Relaxed structures: R-3 CaSnO3(0001) on P42/mnm TiO2(101)

2 cells of CaSnO3(0001) on 2 of TiO2(101), with [1-210] along [10-1]; the film is strained by −0.8% and −3.8% in the plane and +2.1% along its normal. The learned potential PET-MAD placed the film on the substrate, for up to three pairs of terminations. DFT then relaxed up to 6 Å on each side of the interface, with the rest of the substrate held and the rest of the film rigid, and the same atoms of each slab alone.

The strained slab of R-3 CaSnO3(0001) alone (16 Ca, 48 O and 16 Sn atoms), relaxed in r2SCAN+rVV10:
80
Lattice="0 5.4581 0 -9.175 0 0 0 0 33.6" pbc="T T F"
Ca -5.75 2.493 7.127
Ca -1.165 5.222 7.127
O -5.791 0.467 7.835
O -8.598 0.801 7.832
O -2.87 0.872 7.827
O -1.202 3.196 7.835
O -4.009 3.533 7.832
O -7.455 3.599 7.829
Sn -8.797 2.522 8.9
Sn -4.21 5.252 8.9
Sn -2.704 2.526 9.091
Sn -7.292 5.254 9.091
O -4.064 1.437 10.186
O -7.494 1.543 10.186
O -1.108 1.846 10.192
O -8.651 4.165 10.187
O -2.906 4.274 10.185
O -5.695 4.575 10.192
Ca -5.743 2.55 11.196
Ca -1.154 5.279 11.196
Ca -8.836 2.533 12.036
Ca -4.248 5.262 12.035
O -8.912 0.501 13.021
O -2.476 0.787 13.024
O -5.918 0.954 13.017
O -4.324 3.23 13.021
O -7.063 3.516 13.024
O -1.331 3.683 13.017
Sn -2.693 2.554 14.026
Sn -7.281 5.283 14.026
Sn -5.778 2.557 14.38
Sn -1.191 5.286 14.38
O -7.141 1.43 15.389
O -1.409 1.594 15.383
O -4.148 1.881 15.386
O -2.553 4.159 15.389
O -5.996 4.324 15.383
O -8.735 4.61 15.386
Ca -8.809 2.57 16.377
Ca -4.221 5.299 16.377
Ca -2.721 2.542 17.222
Ca -7.308 5.271 17.222
O -2.795 0.501 18.213
O -5.534 0.787 18.217
O -8.976 0.954 18.209
O -7.382 3.23 18.213
O -0.947 3.516 18.217
O -4.389 3.683 18.209
Sn -5.752 2.554 19.218
Sn -1.164 5.283 19.218
Sn -8.836 2.557 19.573
Sn -4.249 5.286 19.573
O -1.024 1.43 20.581
O -4.467 1.594 20.575
O -7.206 1.881 20.578
O -5.612 4.159 20.581
O -9.055 4.324 20.575
O -2.619 4.61 20.578
Ca -2.692 2.57 21.57
Ca -7.28 5.299 21.57
Ca -5.786 2.557 22.409
Ca -1.198 5.286 22.409
O -5.834 0.525 23.398
O -8.613 0.834 23.403
O -2.883 0.947 23.402
O -1.247 3.254 23.398
O -4.026 3.563 23.403
O -7.47 3.676 23.402
Sn -8.822 2.58 24.499
Sn -4.235 5.309 24.499
Sn -2.731 2.583 24.698
Sn -7.319 5.312 24.698
O -4.084 1.51 25.762
O -7.509 1.58 25.759
O -1.147 1.894 25.751
O -8.671 4.239 25.762
O -2.922 4.309 25.759
O -5.734 4.623 25.751
Ca -5.779 2.611 26.511
Ca -1.191 5.34 26.511
